Relaxed structures from a DFT study of interstitial H near the interface of Al2O3 on 4H-SiC(0001)

They can include metastable forms and reference structures, such as a clean host or a free molecule. Learned potentials proposed many of the starting structures, and made any amorphous part.

A periodic cell (Al100C150H9O162Si150, charge +1), relaxed in HSE06:
571
Lattice="10.6706 11.0892 0 -11.5242 11.0892 0 0.2194 0.2714 24.2736" pbc="T T T"
C -3.354 11.873 0.116
C 7.732 11.88 0.128
C -0.787 3.076 0.231
C -3.8 3.736 0.221
C 4.262 4.434 0.179
C -4.623 6.642 0.233
C 0.425 8.196 0.207
C -5.523 9.61 0.192
C 5.574 9.623 0.197
C -1.209 14.16 0.225
C -4.221 14.829 0.214
C 3.842 15.512 0.185
C -5.05 17.744 0.234
C -0.001 19.281 0.215
C -2.846 20.007 0.249
C 0.064 0.095 0.305
C 2.215 2.301 0.341
C -7.68 7.491 0.291
C 3.424 7.516 0.279
C -2.431 8.9 0.256
C -8.523 10.432 0.336
C 2.575 10.47 0.28
C -0.379 11.166 0.288
C -6.359 12.595 0.3
C 4.733 12.596 0.328
C 1.278 5.222 0.377
C -1.649 5.966 0.434
C 1.775 13.414 0.378
C 0.852 16.311 0.368
C -2.077 17.06 0.433
Si -2.509 2.516 0.8
Si -6.368 6.173 0.776
Si 4.726 6.183 0.771
Si -4.213 8.388 0.798
Si 6.884 8.397 0.795
Si 8.984 10.677 0.846
Si -5.047 11.346 0.791
Si 6.039 11.345 0.822
Si -2.931 13.599 0.788
Si -5.931 14.35 0.831
Si 0.442 1.857 0.915
Si -3.378 5.438 0.91
Si 1.695 7.006 0.865
Si -7.178 9.178 0.923
Si 3.908 9.204 0.915
Si 0.863 9.887 0.888
Si -2.108 10.671 0.852
Si 0.02 12.917 0.885
Si 5.166 14.348 0.854
Si -3.807 16.528 0.908
Si 1.268 18.083 0.879
Si 0.437 20.952 0.922
Si 2.63 4.04 0.988
Si -1.193 7.691 0.99
Si -8.02 12.139 0.985
Si 3.049 12.15 0.993
Si 2.196 15.131 1.007
Si -1.625 18.778 0.991
Si -0.401 4.736 1.068
Si -0.831 15.817 1.055
C -2.507 2.515 2.731
C -6.371 6.214 2.713
C 4.728 6.22 2.709
C -4.2 8.428 2.718
C 6.901 8.434 2.716
C 9.021 10.668 2.747
C -5.065 11.379 2.718
C 6.033 11.38 2.735
C -2.934 13.602 2.723
C -5.932 14.35 2.745
C 0.487 1.802 2.79
C 2.608 4.011 2.839
C -3.374 5.462 2.795
C 1.745 6.96 2.774
C -1.223 7.698 2.845
C -7.215 9.19 2.791
C 3.882 9.2 2.787
C -10.204 9.915 2.796
C 0.907 9.915 2.78
C -2.083 10.659 2.753
C -8.06 12.138 2.829
C 3.036 12.139 2.836
C 0.055 12.883 2.78
C 5.166 14.35 2.758
C -3.802 16.552 2.793
C 1.31 18.046 2.782
C -1.656 18.789 2.845
C -0.389 4.734 2.895
C 2.18 15.105 2.853
C -0.817 15.821 2.886
Si -1.239 1.299 3.399
Si -2.11 4.228 3.439
Si -5.088 4.987 3.392
Si 3.04 5.749 3.411
Si -2.944 7.195 3.406
Si -5.918 7.935 3.362
Si 5.178 7.941 3.36
Si -8.921 8.678 3.417
Si 2.18 8.683 3.414
Si -0.806 9.434 3.415
Si -3.79 10.156 3.369
Si 7.31 10.157 3.377
Si -6.759 10.901 3.411
Si 4.335 10.903 3.421
Si -9.773 11.639 3.424
Si 1.319 11.638 3.42
Si -1.665 12.384 3.39
Si -4.642 13.111 3.357
Si 6.456 13.111 3.372
Si -7.617 13.871 3.432
Si 3.476 13.87 3.439
Si -2.539 15.314 3.431
Si -5.516 16.076 3.386
Si 2.61 16.838 3.418
Si -3.375 18.284 3.409
Si -1.241 20.521 3.427
Si 0.907 3.511 3.469
Si 0.056 6.473 3.462
Si 0.473 14.591 3.462
Si -0.379 17.557 3.463
C -1.233 1.297 5.298
C 0.908 3.504 5.341
C -2.096 4.239 5.324
C 3.039 5.734 5.307
C 0.054 6.466 5.337
C -2.944 7.203 5.299
C -5.926 7.941 5.271
C 5.172 7.943 5.271
C 2.183 8.68 5.308
C -0.804 9.433 5.303
C -3.793 10.158 5.272
C 7.307 10.158 5.278
C -6.777 10.901 5.297
C 4.322 10.901 5.306
C -9.771 11.639 5.309
C 1.326 11.638 5.309
C -1.661 12.386 5.292
C -4.649 13.115 5.269
C 6.45 13.114 5.279
C -7.629 13.862 5.317
C 3.47 13.861 5.321
C 0.478 14.592 5.337
C -2.525 15.328 5.317
C -5.511 16.079 5.286
C 5.587 16.079 5.29
C 2.61 16.825 5.31
C -0.379 17.555 5.337
C -3.374 18.293 5.301
C 1.752 19.769 5.306
C -1.236 20.522 5.31
Si 0.475 1.779 5.939
Si 2.617 4.008 5.941
Si -0.382 4.738 5.946
Si -3.376 5.481 5.922
Si 4.746 6.224 5.923
Si 1.761 6.958 5.946
Si -1.234 7.705 5.921
Si -4.223 8.438 5.903
Si 6.873 8.436 5.918
Si -7.208 9.173 5.912
Si 3.895 9.173 5.923
Si 0.905 9.912 5.929
Si -2.09 10.661 5.908
Si 9.005 10.66 5.923
Si -5.07 11.392 5.901
Si 6.029 11.388 5.915
Si -8.059 12.133 5.923
Si 3.037 12.132 5.926
Si 0.047 12.867 5.935
Si -2.952 13.607 5.921
Si 8.147 13.607 5.93
Si -5.917 14.355 5.917
Si 5.181 14.354 5.921
Si 2.187 15.095 5.937
Si -0.813 15.825 5.943
Si -3.803 16.569 5.922
Si 4.317 17.313 5.92
Si 1.328 18.047 5.943
Si -1.667 18.793 5.929
Si 0.474 21.001 5.931
C 0.48 1.776 7.822
C 2.615 4.004 7.829
C -0.382 4.737 7.829
C -3.367 5.49 7.808
C 4.747 6.224 7.816
C 1.759 6.948 7.832
C -1.233 7.707 7.8
C -4.227 8.441 7.794
C 6.869 8.438 7.807
C -7.216 9.175 7.806
C 3.889 9.175 7.819
C 0.908 9.904 7.814
C -2.091 10.662 7.796
C 9.004 10.662 7.807
C -5.081 11.389 7.788
C 6.019 11.386 7.801
C -8.061 12.134 7.808
C 3.036 12.134 7.809
C 0.052 12.866 7.819
C -2.955 13.608 7.812
C 8.143 13.609 7.82
C -5.914 14.359 7.807
C 5.185 14.36 7.81
C 2.188 15.092 7.823
C -0.81 15.824 7.825
C -3.792 16.576 7.805
C 4.317 17.314 7.811
C 1.327 18.038 7.825
C -1.664 18.796 7.805
C 0.479 20.993 7.814
Si -0.815 3.002 8.436
Si -1.66 5.988 8.438
Si -4.646 6.716 8.431
Si 0.475 8.178 8.446
Si -2.516 8.937 8.412
Si 8.574 8.933 8.438
Si -5.512 9.668 8.42
Si -8.492 10.415 8.445
Si 2.61 10.413 8.45
Si -0.374 11.134 8.428
Si -3.386 11.881 8.427
Si 7.712 11.88 8.442
Si -6.349 12.632 8.419
Si 4.749 12.629 8.422
Si -9.332 13.366 8.448
Si 1.764 13.366 8.445
Si -1.245 14.092 8.434
Si -7.197 15.586 8.443
Si 3.898 15.585 8.436
Si -2.088 17.077 8.442
Si 3.03 18.54 8.444
Si 0.042 19.266 8.448
Si -0.804 22.222 8.435
Si 1.327 5.224 8.467
Si 3.465 7.451 8.456
Si 5.596 9.664 8.46
Si -4.213 14.868 8.455
Si 6.885 14.868 8.459
Si 0.899 16.313 8.457
Si -5.066 17.8 8.455
C -0.826 2.987 10.314
C -1.65 6.007 10.31
C -4.647 6.726 10.329
C 0.479 8.165 10.341
C -2.523 8.944 10.301
C 8.57 8.941 10.315
C -5.527 9.657 10.324
C -0.372 11.119 10.313
C -3.413 11.87 10.322
C 7.692 11.878 10.338
C -6.348 12.642 10.296
C 4.749 12.645 10.293
C -1.259 14.076 10.315
C -7.195 15.577 10.341
C 3.902 15.583 10.332
C -2.07 17.093 10.312
C -5.06 17.795 10.341
C 3.018 18.535 10.34
C 0.053 19.253 10.341
C -0.796 22.206 10.317
C 1.318 5.204 10.381
C 3.453 7.445 10.354
C 5.585 9.66 10.367
C -8.491 10.426 10.352
C 2.606 10.426 10.355
C -9.325 13.37 10.359
C 1.77 13.372 10.355
C -4.202 14.889 10.374
C 6.896 14.9 10.383
C 0.899 16.295 10.361
Si 0.474 1.761 10.898
Si -0.428 4.723 10.944
Si 4.763 6.223 10.945
Si -1.237 7.721 10.945
Si -4.23 8.446 10.855
Si -7.237 9.164 10.943
Si 0.905 9.883 10.947
Si -2.098 10.671 10.893
Si 8.998 10.657 10.907
Si 0.045 12.856 10.895
Si -2.974 13.592 10.896
Si 8.134 13.597 10.903
Si -5.898 14.356 10.925
Si 5.194 14.358 10.921
Si 2.197 15.095 10.944
Si -0.839 15.818 10.935
Si 4.318 17.314 10.932
Si 0.477 20.968 10.95
Si 2.626 4.003 10.953
Si -3.327 5.568 11.015
Si 1.751 6.923 10.97
Si 6.874 8.424 10.997
Si 3.876 9.17 10.956
Si -5.129 11.379 10.95
Si 5.978 11.391 10.976
Si -8.036 12.155 10.954
Si 3.062 12.157 10.952
Si -3.736 16.637 11.035
Si 1.318 18.009 10.964
Si -1.67 18.814 10.957
H 0.499 1.72 12.372
H 4.732 6.195 12.436
H 0.062 12.803 12.37
H 4.312 17.305 12.423
O -0.614 4.663 12.522
O -2.055 10.728 12.532
O 9.086 10.727 12.54
O -0.94 15.763 12.518
O 2.789 4.013 12.635
O -3.214 5.861 12.622
O 1.824 6.881 12.631
O -1.366 7.908 12.602
O 6.917 8.289 12.594
O -4.195 8.411 12.585
O -7.334 9.239 12.596
O 3.758 9.268 12.605
O 0.868 9.68 12.591
O -5.34 11.295 12.58
O 5.76 11.463 12.61
O -7.875 12.241 12.63
O 3.209 12.246 12.627
O -3.094 13.502 12.556
O 8.036 13.522 12.568
O -5.898 14.259 12.601
O 5.186 14.281 12.591
O 2.359 15.111 12.622
O 1.417 17.962 12.626
O -1.77 18.987 12.611
O 0.47 20.761 12.592
O -3.514 16.802 12.663
H -4.296 9.301 12.96
Al -6.871 10.821 13.48
Al 4.249 10.838 13.469
Al -2.903 7.385 13.581
Al -7.496 13.984 13.562
Al 3.59 13.992 13.553
Al -3.406 18.524 13.556
Al -1.694 3.998 13.718
Al 1.997 8.486 13.677
Al -0.922 9.455 13.678
Al -1.968 12.161 13.732
Al 6.477 13.422 13.729
Al -2.143 15.236 13.674
Al 1.595 19.571 13.672
Al -1.34 20.511 13.688
Al 9.151 12.095 13.761
Al -4.593 13.494 13.777
Al 2.566 5.41 13.944
Al 2.132 16.513 13.928
O -1.199 13.728 14.129
O -0.726 2.561 14.164
O -0.618 11.135 14.382
O 10.494 11.096 14.415
O -3.347 3.768 14.556
O -2.439 8.917 14.58
O -8.359 10.138 14.588
O 2.705 10.141 14.586
O -3.577 12.12 14.593
O 7.539 12.108 14.601
O -6.385 13.017 14.637
O 4.711 13.031 14.624
O -3.758 14.885 14.581
O -2.809 19.993 14.615
O 3.939 4.378 14.74
O 2.876 7.076 14.723
O 3.511 15.482 14.72
O 2.462 18.176 14.723
O 0.452 8.758 14.765
O 1.61 12.784 14.848
O 0.075 19.877 14.784
Al -9.995 11.025 14.887
Al 1.096 11.074 14.863
O -9.471 12.742 14.898
O 0.842 15.653 14.946
O 1.273 4.533 14.961
Al 0.286 13.904 15.042
Al 0.741 2.778 15.097
O -1.318 5.176 15.064
O -5.911 10.409 15.101
O 5.147 10.462 15.123
O -1.748 16.342 15.063
O -3.431 6.812 15.235
O -3.895 17.921 15.238
Al -3.145 5.117 15.726
Al -3.584 16.242 15.737
Al -4.431 11.202 15.787
Al 6.678 11.18 15.774
Al 0.152 5.478 15.986
Al -0.271 16.595 15.978
Al -7.25 9.618 16.064
Al 3.819 9.615 16.053
Al -2.953 8.4 16.225
Al 4.31 12.468 16.235
Al -3.363 19.478 16.222
Al -6.802 12.516 16.273
Al -7.075 15.494 16.43
Al 4.017 15.485 16.407
Al 2.841 7.165 16.483
Al 2.424 18.261 16.485
O 0.975 6.89 16.611
Al 0.377 8.619 16.598
O -10.489 10.687 16.641
O 0.592 10.688 16.599
O -0.531 13.483 16.619
O 0.561 17.994 16.624
Al -0.031 19.725 16.619
O -0.11 2.394 16.673
O -5.278 15.47 16.707
O 5.812 15.463 16.732
O -6.558 8.011 16.828
O 4.527 8.008 16.821
O -8.771 8.896 16.846
O 2.308 8.884 16.831
O -3.733 10.022 16.887
O 7.369 10.021 16.893
O -5.13 12.494 16.877
O 5.966 12.469 16.88
O -7.594 11.127 17.009
O 3.469 11.122 17.006
O -1.393 8.468 17.131
O 3.633 13.867 17.129
O -7.479 13.893 17.181
O -1.806 19.574 17.151
O -2.216 5.078 17.32
O 3.25 5.542 17.272
O -2.649 16.151 17.326
O 2.832 16.625 17.255
Al 0.275 0.949 17.597
O 0.345 4.714 17.643
Al -0.176 12.044 17.562
O -0.076 15.802 17.621
O -3.815 7.463 17.704
Al 6.406 14.032 17.687
Al -4.623 14.051 17.666
Al -1.466 14.652 17.731
O -4.229 18.542 17.712
Al -1.069 3.586 17.758
Al 1.922 10.447 17.84
Al -9.129 10.46 17.863
O -2.946 13.679 18.016
O 8.091 13.716 18.046
Al -5.473 7.809 18.223
Al 5.627 7.781 18.204
Al 1.874 5.184 18.427
Al -2.465 6.493 18.358
O -9.635 12.201 18.402
O 1.431 12.189 18.367
Al 1.456 16.257 18.406
Al -2.889 17.561 18.369
O -1.391 11.196 18.54
O 0.587 9.059 18.603
O 9.698 11.263 18.599
Al 2.854 13.206 18.571
O 0.162 20.164 18.633
Al -3.965 10.31 18.684
Al 7.105 10.316 18.675
Al -8.221 13.244 18.661
O -5.554 9.505 18.916
O 5.534 9.485 18.883
Al -1.191 9.089 18.966
Al -1.627 20.144 18.973
O 2.342 3.574 19.236
O -0.872 13.692 19.211
O 1.95 14.643 19.193
O -0.528 2.676 19.271
O -8.353 9.985 19.346
O 2.683 10.01 19.341
O -5.259 14.593 19.286
O -1.278 7.244 19.412
Al -2.355 12.524 19.374
Al 8.686 12.575 19.381
O 5.726 14.561 19.353
O -1.704 18.334 19.418
O -5.744 6.477 19.523
O 5.36 6.466 19.52
O -4.081 11.886 19.505
O 6.933 11.911 19.525
O -6.89 12.337 19.547
O 4.169 12.278 19.472
O -2.894 9.296 19.607
O 8.181 9.314 19.6
O 1.692 6.455 19.688
Al -6.769 10.531 19.733
Al 4.296 10.462 19.68
O 1.265 17.511 19.672
O -2.977 5.526 19.761
Al 1.789 8.424 19.83
O -3.384 16.628 19.784
Al 1.354 19.527 19.844
Al -4.633 5.13 19.946
Al -5.043 16.219 19.97
Al 0.962 2.868 20.128
Al 0.59 13.918 20.113
Al 5.452 13.158 20.455
Al -5.611 13.311 20.498
O 3.404 8.169 20.594
O -7.769 8.088 20.658
Al -1.68 6.301 20.917
Al -2.089 17.385 20.931
O -1.353 20.758 20.945
O -0.879 9.681 20.973
O -10.223 12.419 21.014
O 1.1 12.448 21.045
Al -6.676 6.883 21.078
Al 4.428 6.916 21.061
O 0.661 4.198 21.219
O -1.873 12.228 21.185
O 9.085 12.245 21.218
O 0.265 15.255 21.196
Al 1.501 5.83 21.443
Al -2.582 9.192 21.406
Al 8.48 9.187 21.402
O 4.499 10.35 21.446
Al 10.561 11.322 21.408
Al 1.094 16.889 21.415
O 1.373 9.061 21.525
O -6.609 10.286 21.484
Al -0.356 11.34 21.496
O -6.773 14.123 21.512
O 0.92 20.235 21.527
O 3.973 13.645 21.607
O 2.997 16.542 21.604
O 3.376 5.568 21.655
O -0.094 6.835 21.745
O -2.828 7.405 21.71
O -0.479 17.937 21.724
O -4.665 5.152 21.782
O 5.747 7.889 21.847
O 6.724 13.437 21.799
O -4.212 13.452 21.755
O -5.011 16.3 21.796
O -3.206 18.513 21.75
O -5.384 7.872 21.875
O -1.88 4.703 22.021
Al 3.021 9.344 22.043
O 7.231 10.35 21.976
O -3.83 10.362 21.966
O -2.254 15.806 22.026
Al -8.075 9.3 22.062
Al 2.551 12.528 22.14
Al -3.241 12.039 22.357
Al 7.74 12.031 22.395
Al -3.465 3.963 22.526
Al -0.023 8.528 22.524
Al -5.341 9.598 22.499
Al 5.715 9.586 22.508
Al -3.856 15.063 22.517
Al -0.426 19.586 22.53
Al -4.216 6.788 22.576
Al -9.412 12.24 22.586
Al 3.504 15.148 22.629
Al -7.551 15.2 22.579
Al -4.621 17.896 22.581
Al -0.674 15.297 22.738
Al -0.288 4.26 22.752
O 3.579 8.11 23.148
O -1.748 9.139 23.133
O -8.416 10.864 23.117
O 2.751 10.963 23.055
O -0.031 11.423 23.15
O -11.029 11.597 23.112
O -8.882 13.828 23.126
O -2.137 20.321 23.125
O 1.209 5.261 23.245
O -7.598 8.013 23.155
O 2.179 13.898 23.199
O 0.801 16.35 23.227
H -6.22 12.872 23.48
H 4.925 12.862 23.508
H -1.381 6.292 23.619
H -1.808 17.369 23.619
